Relaxed structures: I41/amd Sn(100) on Fm-3m PoO2(111)

2 cells of Sn(100) on 3 of PoO2(111), with [01-1] along [1-21]; the film is strained by +4.6% and −1.2% in the plane and −1.1% along its normal. The learned potential PET-MAD placed the film on the substrate, for up to three pairs of terminations. DFT then relaxed up to 6 Å on each side of the interface, with the rest of the substrate held and the rest of the film rigid, and the same atoms of each slab alone.

The interface (O36Po18Sn16), relaxed in r2SCAN+rVV10:
70
Lattice="0 6.6613 0 -5.7688 -3.3306 0 0 0 43.2" pbc="T T F"
O -3.963 0.058 7.211
O -0.117 0.058 7.211
O -2.04 3.389 7.211
Po -5.616 1.027 7.978
Po -1.77 1.027 7.978
Po -3.693 4.357 7.978
O -2.07 -1.033 8.805
O -3.993 2.298 8.805
O -0.147 2.298 8.805
O -5.703 1.062 10.239
O -1.858 1.062 10.239
O -3.78 4.393 10.239
Po -2.054 -1.011 11.093
Po -3.977 2.32 11.093
Po -0.131 2.32 11.093
O -3.807 -0.035 11.877
O -5.73 3.295 11.877
O -1.884 3.295 11.877
O -1.923 -1.11 13.494
O -3.846 2.22 13.494
O 0 2.22 13.494
Po -3.846 0 14.279
Po 0 0 14.279
Po -1.923 3.331 14.279
O -3.846 -2.22 15.064
O -1.923 1.11 15.064
O 0 4.441 15.064
O -3.846 0 16.634
O 0 0 16.634
O -1.923 3.331 16.634
Po -3.846 -2.22 17.419
Po -1.923 1.11 17.419
Po 0 4.441 17.419
O -1.923 -1.11 18.204
O -3.846 2.22 18.204
O 0 2.22 18.204
O -5.721 1.104 19.774
O -1.974 1.125 19.75
O -3.834 4.361 19.796
Po -3.764 2.164 20.458
Po -2.014 -1.107 20.601
Po -5.68 -0.979 20.645
O -3.829 0.048 21.236
O -1.798 3.268 21.366
O -0.2 -0.08 21.468
O -5.605 -1.234 22.934
O -3.89 2.998 22.934
O -2.074 5.456 22.889
Po -0.075 -0.006 23.521
Po -1.958 3.503 23.691
O -5.696 1.271 24.133
Po -4.007 -0.054 24.295
O -2.431 1.28 24.99
O -2.985 4.582 25.2
Sn -1.933 1.465 27.038
Sn -5.167 -0.33 27.136
Sn -3.322 4.096 27.23
Sn -0.094 5.81 27.445
Sn -2.027 4.819 29.933
Sn -2.66 1.035 30.062
Sn -4.765 3.1 30.124
Sn -0.062 2.577 30.155
Sn -4.789 -0.161 32.957
Sn -1.905 1.504 32.957
Sn -5.56 2.725 32.954
Sn -2.676 4.39 32.954
Sn -5.467 -0.545 35.828
Sn -2.582 1.12 35.828
Sn -4.909 3.107 35.829
Sn -2.025 4.772 35.829

The strained slab of I41/amd Sn(100) alone (Sn16), relaxed in r2SCAN+rVV10:
16
Lattice="0 6.6613 0 -5.7688 -3.3306 0 0 0 21.6" pbc="T T F"
Sn -4.455 -0.381 6.624
Sn -1.546 1.291 6.61
Sn -3.573 3.452 6.618
Sn -0.713 5.11 6.606
Sn -2.953 0.49 9.229
Sn -0.08 2.14 9.24
Sn -5.081 2.584 9.226
Sn -2.187 4.263 9.237
Sn -5.072 -0.739 12.141
Sn -2.187 0.926 12.141
Sn -2.959 3.812 12.138
Sn -0.074 5.477 12.138
Sn -5.749 -1.123 15.012
Sn -2.865 0.542 15.012
Sn -5.191 2.529 15.012
Sn -2.307 4.194 15.012
